Relaxed structures: Fe12CoGe3

In Fe12CoGe3, one Ge atom in 6 was replaced by Si or As. All runs used one cell of 32 atoms, in which the atoms and the lattice relaxed.

Fe12CoGe3 (Pm-3m), spin-polarized, relaxed in r2SCAN (doubtful):
{"group": "Pm-3m", "cell": {"a": 5.763}, "sites": [["Co", "1b", 0.5, 0.5, 0.5], ["Fe", "1a", 0, 0, 0], ["Fe", "3d", 0, 0, 0.5], ["Fe", "8g", 0.2477, 0.2477, 0.2477], ["Ge", "3c", 0, 0.5, 0.5]]}

Si substituting for Ge in Fe12CoGe3 (Pm-3m), 1 in 6, spin-polarized, relaxed in PBEsol:
{"group": "I4/mmm", "cell": {"a": 7.935, "c": 11.239}, "sites": [["Co", "4e", 0, 0, 0.2517], ["Fe", "4c", 0, 0.5, 0], ["Fe", "4d", 0, 0.5, 0.25], ["Fe", "8h", 0.2497, 0.2497, 0.5], ["Fe", "16n", 0, 0.2484, 0.3775], ["Fe", "16n", 0, 0.2516, 0.1246], ["Ge", "2a", 0, 0, 0], ["Ge", "8f", 0.25, 0.25, 0.25], ["Si", "2b", 0, 0, 0.5]]}

Si substituting for Ge in Fe12CoGe3 (Pm-3m), 1 in 6, spin-polarized, relaxed in r2SCAN (doubtful):
{"group": "I4/mmm", "cell": {"a": 8.062, "c": 11.679}, "sites": [["Co", "4e", 0, 0, 0.2511], ["Fe", "4c", 0, 0.5, 0], ["Fe", "4d", 0, 0.5, 0.25], ["Fe", "8h", 0.2493, 0.2493, 0.5], ["Fe", "16n", 0, 0.2489, 0.3775], ["Fe", "16n", 0, 0.2523, 0.1238], ["Ge", "2a", 0, 0, 0], ["Ge", "8f", 0.25, 0.25, 0.25], ["Si", "2b", 0, 0, 0.5]]}

As substituting for Ge in Fe12CoGe3 (Pm-3m), 1 in 6, spin-polarized, relaxed in PBEsol:
{"group": "I4/mmm", "cell": {"a": 7.922, "c": 11.339}, "sites": [["As", "2b", 0, 0, 0.5], ["Co", "4e", 0, 0, 0.2419], ["Fe", "4c", 0, 0.5, 0], ["Fe", "4d", 0, 0.5, 0.25], ["Fe", "8h", 0.2483, 0.2483, 0], ["Fe", "16n", 0, 0.2473, 0.3761], ["Fe", "16n", 0, 0.2534, 0.1239], ["Ge", "2a", 0, 0, 0], ["Ge", "8f", 0.25, 0.25, 0.25]]}

As substituting for Ge in Fe12CoGe3 (Pm-3m), 1 in 6, spin-polarized, relaxed in r2SCAN (doubtful):
{"group": "I4/mmm", "cell": {"a": 8.01, "c": 11.995}, "sites": [["As", "2b", 0, 0, 0.5], ["Co", "4e", 0, 0, 0.2475], ["Fe", "4c", 0, 0.5, 0], ["Fe", "4d", 0, 0.5, 0.25], ["Fe", "8h", 0.249, 0.249, 0], ["Fe", "16n", 0, 0.2516, 0.3764], ["Fe", "16n", 0, 0.2524, 0.1235], ["Ge", "2a", 0, 0, 0], ["Ge", "8f", 0.25, 0.25, 0.25]]}
